Relaxed structures: P-3m1 SrMg2Sb2(10-11) on P3121 GeO2(10-10)

2 cells of SrMg2Sb2(10-11) on 3 of GeO2(10-10), with [1-210] along [1-210]; the film is strained by +4.5% and −4.0% in the plane and +0.0% along its normal. The learned potential PET-MAD placed the film on the substrate, for up to three pairs of terminations. DFT then relaxed up to 6 Å on each side of the interface, with the rest of the substrate held and the rest of the film rigid, and the same atoms of each slab alone.

The interface (45 Ge, 28 Mg, 90 O, 28 Sb and 14 Sr atoms), relaxed in r2SCAN+rVV10:
205
Lattice="4.9275 0 0 0 16.9522 0 0 0 57.6" pbc="T T F"
O 3.441 0.476 6.904
O 3.991 3.279 6.87
O 3.441 6.126 6.904
O 3.991 8.929 6.87
O 3.441 11.777 6.904
O 3.991 14.58 6.87
Ge 4.143 1.817 7.807
Ge 3.369 4.616 7.793
Ge 4.143 7.468 7.807
Ge 3.369 10.267 7.793
Ge 4.143 13.119 7.807
Ge 3.369 15.918 7.793
O 0.864 1.375 8.156
O 0.864 7.026 8.156
O 0.864 12.677 8.156
O 1.721 4.321 8.284
O 1.721 9.972 8.284
O 1.721 15.623 8.284
Ge 0.915 5.577 9.171
Ge 0.915 11.227 9.171
Ge 0.915 16.878 9.171
O 3.461 2.227 9.346
O 4.221 4.967 9.326
O 3.461 7.878 9.346
O 4.221 10.618 9.326
O 3.461 13.529 9.346
O 4.221 16.269 9.326
O 1.617 0.401 10.676
O 1.617 6.052 10.676
O 1.617 11.703 10.676
Ge 2.655 1.804 10.828
Ge 2.655 7.455 10.828
Ge 2.655 13.106 10.828
O 1.708 3.222 11.175
O 1.708 8.873 11.175
O 1.708 14.523 11.175
O 3.76 1.395 12.13
O 3.76 7.046 12.13
O 3.76 12.697 12.13
O 4.369 4.255 12.481
O 4.369 9.906 12.481
O 4.369 15.557 12.481
Ge 1.1 3.767 12.716
Ge 1.1 9.418 12.716
Ge 1.1 15.069 12.716
Ge 3.564 0 13.172
Ge 3.564 5.651 13.172
Ge 3.564 11.302 13.172
O 1.905 5.162 13.407
O 1.905 10.813 13.407
O 1.905 16.464 13.407
O 1.296 2.372 13.758
O 1.296 8.023 13.758
O 1.296 13.673 13.758
O 4.19 0.488 14.726
O 4.19 6.139 14.726
O 4.19 11.79 14.726
Ge 0.264 1.884 15.078
Ge 0.264 7.534 15.078
Ge 0.264 13.185 15.078
O 4.19 3.279 15.429
O 4.19 8.93 15.429
O 4.19 14.58 15.429
O 1.296 1.395 16.397
O 1.296 7.046 16.397
O 1.296 12.697 16.397
O 1.905 4.255 16.749
O 1.905 9.906 16.749
O 1.905 15.557 16.749
Ge 3.564 3.767 16.983
Ge 3.564 9.418 16.983
Ge 3.564 15.069 16.983
Ge 1.1 0 17.44
Ge 1.1 5.651 17.44
Ge 1.1 11.302 17.44
O 4.369 5.162 17.674
O 4.369 10.813 17.674
O 4.369 16.464 17.674
O 3.76 2.372 18.026
O 3.76 8.023 18.026
O 3.76 13.673 18.026
O 1.726 0.488 18.993
O 1.726 6.139 18.993
O 1.726 11.79 18.993
Ge 2.727 1.884 19.345
Ge 2.727 7.534 19.345
Ge 2.727 13.185 19.345
O 1.726 3.279 19.697
O 1.726 8.93 19.697
O 1.726 14.58 19.697
O 3.76 1.395 20.664
O 3.76 7.046 20.664
O 3.76 12.697 20.664
O 4.369 4.255 21.016
O 4.369 9.906 21.016
O 4.369 15.557 21.016
Ge 1.1 3.767 21.25
Ge 1.1 9.418 21.25
Ge 1.1 15.069 21.25
Ge 3.59 0.001 21.708
Ge 3.553 5.638 21.69
Ge 3.56 11.307 21.698
O 1.882 5.205 21.871
O 1.907 10.806 21.929
O 1.941 16.445 21.947
O 1.361 2.382 22.278
O 1.192 13.701 22.333
O 1.214 8.094 22.414
O 4.387 0.404 23.197
O 4.168 6.13 23.253
O 4.091 11.867 23.255
Ge 0.324 1.857 23.584
Ge 0.078 7.601 23.642
Ge 0.105 13.29 23.645
O 4.063 3.15 23.73
O 3.897 8.948 23.912
O 4.133 14.707 24.156
O 2.115 4.663 24.842
O 1.065 12.815 25.023
O 1.161 1.801 25.08
O 0.9 7.152 25.167
Ge 3.493 3.685 25.266
Ge 3.272 9.575 25.426
O 1.515 9.841 25.438
O 3.033 16.825 25.571
Ge 3.935 15.378 25.798
O 3.998 11.077 25.999
Ge 1.234 5.566 26.057
O 4.627 4.68 26.202
Ge 0.867 11.383 26.344
Ge 2.037 1.067 26.482
O 3.264 2.496 26.55
Mg 1.41 13.997 26.573
Mg 0.727 8.372 26.744
O 3.619 8.386 26.659
O 0.517 15.699 26.652
O 3.281 14.095 26.799
Sr 3.257 12.024 28.292
Sr 4.519 3.523 28.468
Sb 2.126 5.729 28.476
Mg 0.783 16.55 28.467
Mg 3.267 8.336 28.652
Sb 0.785 9.774 29.146
Sb 0.725 13.837 29.548
Sb 3.355 0.71 29.802
Mg 3.293 14.903 30.539
Mg 1.475 5.876 31.3
Sb 4.002 4.437 31.9
Sb 1.906 12.871 31.961
Sr 4.233 10.52 32.093
Sr 1.565 2.197 32.282
Sb 1.616 8.327 32.541
Sb 4.08 16.803 32.541
Mg 4.078 6.952 33.315
Mg 1.614 15.428 33.315
Mg 4.082 3.994 34.806
Mg 1.618 12.47 34.806
Sb 1.616 2.62 35.578
Sb 4.08 11.096 35.578
Sr 4.079 0.331 35.868
Sr 1.616 8.807 35.868
Sb 4.08 6.513 36.16
Sb 1.616 14.989 36.16
Mg 1.614 5.138 36.934
Mg 4.078 13.614 36.934
Mg 1.618 2.18 38.425
Mg 4.082 10.657 38.425
Sb 4.08 0.806 39.197
Sb 1.616 9.282 39.197
Sr 4.079 6.993 39.488
Sr 1.616 15.469 39.488
Sb 1.616 4.7 39.779
Sb 4.08 13.176 39.779
Mg 4.078 3.325 40.553
Mg 1.614 11.801 40.553
Mg 4.082 0.367 42.044
Mg 1.618 8.843 42.044
Sb 4.08 7.469 42.817
Sb 1.616 15.945 42.817
Sr 1.616 5.18 43.107
Sr 4.079 13.656 43.107
Sb 4.08 2.886 43.398
Sb 1.616 11.362 43.398
Mg 1.614 1.511 44.172
Mg 4.078 9.987 44.172
Mg 4.082 7.03 45.663
Mg 1.618 15.506 45.663
Sb 1.616 5.655 46.436
Sb 4.08 14.131 46.436
Sr 4.081 3.384 46.733
Sr 1.617 11.86 46.733
Sb 1.617 1.067 47.024
Sb 4.08 9.544 47.024
Mg 1.618 8.164 47.798
Mg 4.082 16.64 47.798
Mg 1.624 5.156 49.249
Mg 4.088 13.632 49.249
Sb 4.085 3.818 50.085
Sb 1.621 12.294 50.085
Sr 1.622 1.591 50.3
Sr 4.086 10.067 50.3
Sb 1.624 7.754 50.667
Sb 4.088 16.23 50.667
Mg 4.088 6.401 50.972
Mg 1.624 14.877 50.972

The strained slab of P-3m1 SrMg2Sb2(10-11) alone (28 Mg, 28 Sb and 14 Sr atoms), relaxed in r2SCAN+rVV10:
70
Lattice="4.9275 0 0 0 16.9522 0 0 0 36" pbc="T T F"
Mg 3.661 8.021 6.52
Mg 1.198 16.495 6.52
Sb 1.198 6.667 6.82
Sb 3.662 15.142 6.821
Sr 3.659 4.354 7.185
Sr 1.196 12.83 7.185
Sb 1.196 2.125 7.399
Sb 3.66 10.6 7.399
Mg 3.662 0.792 8.238
Mg 1.2 9.269 8.238
Mg 1.192 6.257 9.688
Mg 3.656 14.733 9.688
Sb 3.654 4.877 10.461
Sb 1.191 13.353 10.461
Sr 1.191 2.562 10.752
Sr 3.655 11.037 10.752
Sb 3.654 0.289 11.049
Sb 1.19 8.765 11.049
Mg 3.652 7.39 11.822
Mg 1.189 15.866 11.822
Mg 3.656 4.433 13.313
Mg 1.192 12.909 13.313
Sb 1.19 3.058 14.086
Sb 3.654 11.535 14.086
Sr 3.654 0.769 14.376
Sr 1.19 9.245 14.376
Sb 3.654 6.952 14.668
Sb 1.19 15.428 14.668
Mg 1.189 5.577 15.442
Mg 3.652 14.053 15.442
Mg 1.192 2.619 16.933
Mg 3.656 11.095 16.933
Sb 3.654 1.245 17.705
Sb 1.19 9.721 17.705
Sr 3.654 7.432 17.995
Sr 1.19 15.908 17.995
Sb 1.19 5.138 18.287
Sb 3.654 13.615 18.287
Mg 3.652 3.763 19.061
Mg 1.189 12.239 19.061
Mg 3.656 0.806 20.552
Mg 1.192 9.282 20.552
Sb 3.654 7.908 21.325
Sb 1.19 16.384 21.325
Sr 1.19 5.619 21.615
Sr 3.654 14.095 21.615
Sb 3.654 3.325 21.906
Sb 1.19 11.801 21.906
Mg 1.189 1.95 22.68
Mg 3.652 10.426 22.68
Mg 3.656 7.468 24.171
Mg 1.192 15.945 24.171
Sb 1.19 6.094 24.944
Sb 3.654 14.57 24.944
Sr 3.655 3.822 25.241
Sr 1.191 12.298 25.241
Sb 1.191 1.506 25.532
Sb 3.655 9.982 25.532
Mg 3.656 0.126 26.306
Mg 1.193 8.602 26.306
Mg 1.199 5.595 27.757
Mg 3.662 14.071 27.757
Sb 3.659 4.257 28.593
Sb 1.195 12.733 28.593
Sr 1.197 2.03 28.807
Sr 3.66 10.506 28.807
Sb 1.199 8.193 29.174
Sb 3.662 16.669 29.174
Mg 3.662 6.839 29.48
Mg 1.198 15.316 29.48

The interface (45 Ge, 28 Mg, 90 O, 28 Sb and 14 Sr atoms), relaxed in r2SCAN+rVV10:
205
Lattice="4.9275 0 0 0 16.9522 0 0 0 60.48" pbc="T T F"
O 1.282 1.756 7.703
O 1.282 7.407 7.703
O 1.282 13.057 7.703
O 1.879 4.441 8.108
O 1.879 10.092 8.108
O 1.879 15.743 8.108
Ge 1.12 0.377 8.584
Ge 1.12 6.028 8.584
Ge 1.12 11.679 8.584
Ge 3.36 4.082 8.845
Ge 3.36 9.733 8.845
Ge 3.36 15.383 8.845
O 4.401 5.41 8.957
O 4.401 11.061 8.957
O 4.401 16.711 8.957
O 3.791 2.586 9.537
O 3.791 8.236 9.537
O 3.791 13.887 9.537
O 1.827 0.457 10.261
O 1.827 6.108 10.261
O 1.827 11.758 10.261
Ge 2.71 1.862 10.755
Ge 2.71 7.513 10.755
Ge 2.71 13.163 10.755
O 1.727 3.269 11.12
O 1.727 8.92 11.12
O 1.727 14.571 11.12
O 3.753 1.383 12.065
O 3.753 7.033 12.065
O 3.753 12.684 12.065
O 4.374 4.265 12.422
O 4.374 9.915 12.422
O 4.374 15.566 12.422
Ge 1.099 3.767 12.67
Ge 1.099 9.418 12.67
Ge 1.099 15.068 12.67
Ge 3.564 0 13.12
Ge 3.564 5.651 13.12
Ge 3.564 11.302 13.12
O 1.905 5.162 13.355
O 1.905 10.813 13.355
O 1.905 16.464 13.355
O 1.296 2.372 13.706
O 1.296 8.023 13.706
O 1.296 13.673 13.706
O 4.19 0.488 14.674
O 4.19 6.139 14.674
O 4.19 11.79 14.674
Ge 0.264 1.884 15.026
Ge 0.264 7.534 15.026
Ge 0.264 13.185 15.026
O 4.19 3.279 15.377
O 4.19 8.93 15.377
O 4.19 14.58 15.377
O 1.296 1.395 16.345
O 1.296 7.046 16.345
O 1.296 12.697 16.345
O 1.905 4.255 16.697
O 1.905 9.906 16.697
O 1.905 15.557 16.697
Ge 3.564 3.767 16.931
Ge 3.564 9.418 16.931
Ge 3.564 15.069 16.931
Ge 1.1 0 17.388
Ge 1.1 5.651 17.388
Ge 1.1 11.302 17.388
O 4.369 5.162 17.622
O 4.369 10.813 17.622
O 4.369 16.464 17.622
O 3.76 2.372 17.974
O 3.76 8.023 17.974
O 3.76 13.673 17.974
O 1.726 0.488 18.941
O 1.726 6.139 18.941
O 1.726 11.79 18.941
Ge 2.727 1.884 19.293
Ge 2.727 7.534 19.293
Ge 2.727 13.185 19.293
O 1.726 3.279 19.645
O 1.726 8.93 19.645
O 1.726 14.58 19.645
O 3.76 1.395 20.612
O 3.76 7.046 20.612
O 3.76 12.697 20.612
O 4.369 4.255 20.964
O 4.369 9.906 20.964
O 4.369 15.557 20.964
Ge 1.1 3.767 21.198
Ge 1.1 9.418 21.198
Ge 1.1 15.069 21.198
Ge 3.564 0 21.655
Ge 3.564 5.651 21.655
Ge 3.564 11.302 21.655
O 1.905 5.162 21.889
O 1.905 10.813 21.889
O 1.905 16.464 21.889
O 1.296 2.372 22.241
O 1.296 8.023 22.241
O 1.296 13.673 22.241
O 4.243 0.483 23.186
O 4.222 6.109 23.197
O 4.208 11.768 23.204
Ge 0.186 1.964 23.539
Ge 0.245 13.18 23.544
Ge 0.325 7.471 23.565
O 4.308 8.875 23.948
O 4.059 3.28 23.962
O 4.101 14.439 24.084
O 1.315 12.73 24.839
O 1.315 7.037 24.917
O 2.111 9.881 24.913
O 2.179 16.117 24.932
O 1.04 1.639 25.02
O 1.959 4.342 25.255
Ge 3.67 9.331 25.493
Ge 3.551 3.718 25.6
Ge 3.448 15.116 25.556
Ge 1.303 11.204 25.673
Ge 1.147 0.176 25.917
Ge 1.121 5.67 25.994
O 4.622 10.684 26.148
O 4.406 5.12 26.236
O 4.718 16.066 26.35
O 3.54 2.331 26.669
O 3.713 8.047 26.652
O 2.769 14.232 26.901
O 2.119 11.495 27.171
O 1.679 0.491 27.552
O 1.656 6.298 27.553
Ge 3.328 12.711 28.011
Ge 2.433 2.101 28.093
O 1.336 3.418 28.095
Ge 2.824 7.643 28.154
Sr 0.874 14.948 28.437
O 1.832 9.016 28.636
Mg 1.062 10.898 28.716
Mg 1.25 5.031 29.072
O 1.986 12.863 29.251
Sb 3.811 6.185 30.199
Sb 3.126 1.738 30.606
Sb 3.187 15.752 30.577
Sr 2.021 8.81 31.042
Sb 4.567 11.046 31.111
Mg 2.153 12.569 31.241
Mg 0.629 0.363 31.37
Mg 4.618 6.946 33.332
Mg 2.561 15.488 33.396
Sb 2.223 8.359 34.144
Sb 0.052 16.941 34.115
Sr 2.421 2.329 34.37
Sr 4.77 10.716 34.359
Sb 4.833 4.511 34.646
Sb 2.369 12.987 34.646
Mg 2.368 5.886 35.42
Mg 4.831 14.363 35.42
Mg 4.835 0.368 36.911
Mg 2.371 8.844 36.911
Sb 2.369 1.742 37.684
Sb 4.833 10.218 37.684
Sr 4.833 4.031 37.974
Sr 2.369 12.507 37.974
Sb 2.369 6.325 38.265
Sb 4.833 14.801 38.265
Mg 4.831 7.7 39.039
Mg 2.368 16.176 39.039
Mg 2.371 2.181 40.53
Mg 4.835 10.657 40.53
Sb 4.833 3.556 41.303
Sb 2.369 12.032 41.303
Sr 2.369 5.845 41.593
Sr 4.833 14.321 41.593
Sb 4.833 8.138 41.884
Sb 2.369 16.614 41.884
Mg 4.831 1.037 42.658
Mg 2.368 9.514 42.658
Mg 4.835 3.995 44.149
Mg 2.371 12.471 44.149
Sb 2.369 5.369 44.922
Sb 4.833 13.845 44.922
Sr 4.833 7.658 45.212
Sr 2.369 16.134 45.212
Sb 4.833 1.476 45.504
Sb 2.369 9.952 45.504
Mg 2.368 2.851 46.277
Mg 4.831 11.327 46.277
Mg 2.371 5.808 47.768
Mg 4.835 14.284 47.768
Sb 4.833 7.183 48.541
Sb 2.369 15.659 48.541
Sr 4.834 0.978 48.839
Sr 2.37 9.455 48.839
Sb 2.37 3.294 49.129
Sb 4.833 11.771 49.129
Mg 4.835 4.674 49.904
Mg 2.371 13.151 49.904
Mg 4.841 7.682 51.354
Mg 2.378 16.158 51.354
Sb 4.838 0.544 52.19
Sb 2.374 9.02 52.19
Sr 2.376 2.771 52.405
Sr 4.839 11.247 52.405
Sb 4.841 5.084 52.772
Sb 2.378 13.56 52.772
Mg 2.377 6.437 53.078
Mg 4.841 14.913 53.078
